Crystal record: LiLaPbP2 (Pmmm)

The formula and the starting structure were drawn at random, so another structure may well be more stable.

The geometry is from PBE (GPAW, 550 eV cutoff) under symmetry constraints. Values from the machine-learned potential PET-OMat-S follow a separate relaxation.

Computing times, on virtual CPUs of a shared server
Method | k-points | One run
PBE (GPAW) | 9×9×6 | 2.1 min on 2 CPUs
MS2 (VASP) | 9×9×6 | not given
PET-OMat-S | n/a | under 1 s on 1 CPU
One run is the wall time to compute the 5-atom cell from scratch, at fixed geometry with those k-points, plus any analysis of its bands, orbitals and charges, which differs between methods.

A machine-learned potential finds that this structure, once disturbed, distorts and gains at least 6 meV per atom. The density of states is a broadened average over interpolated bands, and can be 20% or more from the value at the Fermi level itself. The formation energy's elemental references include orthorhombic P. The k-mesh alone can make changes of about 3% in the density of states, so its trend here is hardly resolved.

The crystal is orthorhombic (Pmmm). Its primitive cell in extended XYZ format, in Å:
5
Lattice="-4.0847 0 0 0 -4.1764 0 0 0 6.5091" pbc="T T T"
Li -2.042 -2.088 0
P 0 -2.088 4.396
P 0 -2.088 2.113
La -2.042 0 3.255
Pb 0 0 0

Property | PBE | PET-OMat-S
Formation energy (eV/atom) | −0.731 | −0.718
Volume per atom (Å³) | 22.21 | 22.24
Bulk modulus (GPa) | n/a | 57
Density of states at E_F (states/eV per atom) | 0.30 | n/a

It has no band gap in PBE.

At 0 K, PET-OMat-S finds it unstable, with imaginary vibration at the zone centre (down to 40i cm⁻¹).